Relaxed point defects in Mg5Cu2Zn10Te16 (I-42m)

Each is one defect in a periodic cell, named by the atoms that it adds and removes. Nearby atoms may have rearranged, and its site needn't be the most stable one. Unless it was free, the lattice is the bulk crystal's, which may come from another functional.

One Zn vacancy (Cu4Mg10Te32Zn19), relaxed in r2SCAN:
65
Lattice="0 0 12.3573 12.4751 0 0 12.4751 12.4751 12.3573" pbc="T T T"
Mg 0.435 0 0
Zn 9.297 0 0
Mg 9.436 3.015 3.022
Cu 12.459 0.052 3.109
Te 7.806 4.669 4.646
Te 4.735 1.46 4.667
Te 10.978 1.481 4.685
Te 13.977 4.702 4.662
Zn 3.051 0 6.179
Zn 9.38 0 6.179
Zn 6.242 2.983 6.202
Zn 12.501 3.053 6.182
Zn 9.476 6.238 6.179
Zn 15.469 6.238 6.179
Mg 18.688 6.238 6.179
Te 1.467 1.456 7.725
Te 7.787 1.486 7.73
Te 4.656 4.657 7.73
Te 11.002 4.693 7.685
Cu 6.241 6.229 9.21
Mg 15.744 9.268 9.237
Mg 9.352 3.153 9.29
Zn 12.487 6.228 9.274
Zn 6.193 0.076 9.365
Mg 3.067 2.97 9.39
Te 13.859 10.703 10.637
Te 7.687 4.742 10.788
Te 10.858 7.645 10.832
Te 17.296 7.69 10.839
Te 11.005 1.517 10.873
Te 14.005 4.746 10.869
Te 20.195 10.945 10.875
Te 4.656 1.435 10.97
Zn 6.173 3.128 12.263
Zn 12.426 9.184 12.274
Zn 12.426 3.291 12.44
Zn 9.174 6.238 12.357
Zn 15.678 6.238 12.357
Zn 18.648 9.347 12.451
Te 17.131 11.04 13.745
Te 7.72 1.53 13.839
Te 14.005 7.729 13.846
Te 11.005 10.959 13.841
Te 4.82 4.785 13.876
Te 10.858 4.83 13.883
Te 20.162 7.733 13.927
Te 13.859 1.773 14.078
Mg 15.542 9.505 15.324
Zn 18.668 12.399 15.35
Zn 12.487 6.247 15.441
Mg 9.352 9.322 15.424
Mg 3.268 3.207 15.477
Cu 18.716 6.246 15.504
Te 11.002 7.782 17.029
Te 17.131 7.818 16.985
Te 13.942 11.019 16.989
Te 20.262 10.989 16.985
Zn 12.501 9.422 18.533
Zn 18.717 9.492 18.512
Te 17.211 11.015 20.048
Te 23.454 10.994 20.029
Te 7.806 7.806 20.068
Te 13.977 7.773 20.052
Cu 12.459 12.423 21.606
Mg 21.911 9.46 21.693
